Relaxed structures from a DFT study of a single Cu adatom on Co(0001) with W in a quarter of its top layer

They can include metastable forms and reference structures, such as a clean host or a free molecule. Learned potentials proposed many of the starting structures, and made any amorphous part.

A clean slab (Co60W4, net moment 99 μB), relaxed in r2SCAN+rVV10 with the first 32 atoms held:
64
Lattice="9.8556 0 0 4.9278 8.5352 0 0 0 21.5" pbc="T T F"
Co 0 0 2
Co 2.464 0 2
Co 4.928 0 2
Co 7.392 0 2
Co 1.232 2.134 2
Co 3.696 2.134 2
Co 6.16 2.134 2
Co 8.624 2.134 2
Co 2.464 4.268 2
Co 4.928 4.268 2
Co 7.392 4.268 2
Co 9.856 4.268 2
Co 3.696 6.401 2
Co 6.16 6.401 2
Co 8.624 6.401 2
Co 11.088 6.401 2
Co 2.464 1.423 4.003
Co 4.928 1.423 4.003
Co 7.392 1.423 4.003
Co 9.856 1.423 4.003
Co 3.696 3.556 4.003
Co 6.16 3.556 4.003
Co 8.624 3.556 4.003
Co 11.088 3.556 4.003
Co 4.928 5.69 4.003
Co 7.392 5.69 4.003
Co 9.856 5.69 4.003
Co 12.319 5.69 4.003
Co 6.16 7.824 4.003
Co 8.624 7.824 4.003
Co 11.088 7.824 4.003
Co 13.551 7.824 4.003
Co 0 0 6.101
Co 4.928 0 6.101
Co 3.708 2.141 6.061
Co 6.147 2.141 6.061
Co 8.636 2.141 6.061
Co 11.075 2.141 6.061
Co 2.464 4.268 6.101
Co 4.928 4.253 6.061
Co 7.392 4.268 6.101
Co 9.856 4.253 6.061
Co 6.172 6.409 6.061
Co 8.611 6.409 6.061
Co 11.1 6.409 6.061
Co 13.539 6.409 6.061
Co 7.392 8.521 6.061
Co 12.319 8.521 6.061
Co 4.928 1.427 8.048
Co 9.856 1.427 8.048
Co 3.7 3.554 8.048
Co 6.155 3.554 8.048
Co 8.628 3.554 8.048
Co 11.083 3.554 8.048
Co 7.392 5.695 8.048
Co 12.32 5.695 8.048
Co 6.164 7.821 8.048
Co 8.619 7.821 8.048
Co 11.092 7.821 8.048
Co 13.547 7.821 8.048
W 2.464 1.423 8.097
W 7.392 1.423 8.097
W 4.928 5.69 8.097
W 9.856 5.69 8.097

A clean slab (Co60W4, net moment 93.9 μB), relaxed in RPBE with the first 32 atoms held:
64
Lattice="10.0624 0 0 5.0312 8.7143 0 0 0 21.9511" pbc="T T F"
Co 0 0 2.042
Co 2.516 0 2.042
Co 5.031 0 2.042
Co 7.547 0 2.042
Co 1.258 2.179 2.042
Co 3.773 2.179 2.042
Co 6.289 2.179 2.042
Co 8.805 2.179 2.042
Co 2.516 4.357 2.042
Co 5.031 4.357 2.042
Co 7.547 4.357 2.042
Co 10.062 4.357 2.042
Co 3.773 6.536 2.042
Co 6.289 6.536 2.042
Co 8.805 6.536 2.042
Co 11.32 6.536 2.042
Co 2.516 1.452 4.087
Co 5.031 1.452 4.087
Co 7.547 1.452 4.087
Co 10.062 1.452 4.087
Co 3.773 3.631 4.087
Co 6.289 3.631 4.087
Co 8.805 3.631 4.087
Co 11.32 3.631 4.087
Co 5.031 5.809 4.087
Co 7.547 5.809 4.087
Co 10.062 5.809 4.087
Co 12.578 5.809 4.087
Co 6.289 7.988 4.087
Co 8.805 7.988 4.087
Co 11.32 7.988 4.087
Co 13.836 7.988 4.087
Co 0 0 6.193
Co 5.031 0 6.193
Co 3.784 2.184 6.156
Co 6.279 2.184 6.156
Co 8.815 2.184 6.156
Co 11.31 2.184 6.156
Co 5.031 4.345 6.156
Co 10.062 4.345 6.156
Co 2.516 4.357 6.193
Co 7.547 4.357 6.193
Co 6.299 6.542 6.156
Co 8.794 6.542 6.156
Co 11.331 6.542 6.156
Co 13.825 6.542 6.156
Co 7.547 8.702 6.156
Co 12.578 8.702 6.156
W 2.516 1.452 8.175
Co 5.031 1.451 8.184
W 7.547 1.452 8.175
Co 10.062 1.451 8.184
Co 3.772 3.631 8.184
Co 6.29 3.631 8.184
Co 8.804 3.631 8.184
Co 11.321 3.631 8.184
W 5.031 5.809 8.175
Co 7.547 5.808 8.184
W 10.062 5.809 8.175
Co 12.578 5.808 8.184
Co 6.288 7.989 8.184
Co 8.806 7.989 8.184
Co 11.319 7.989 8.184
Co 13.837 7.989 8.184
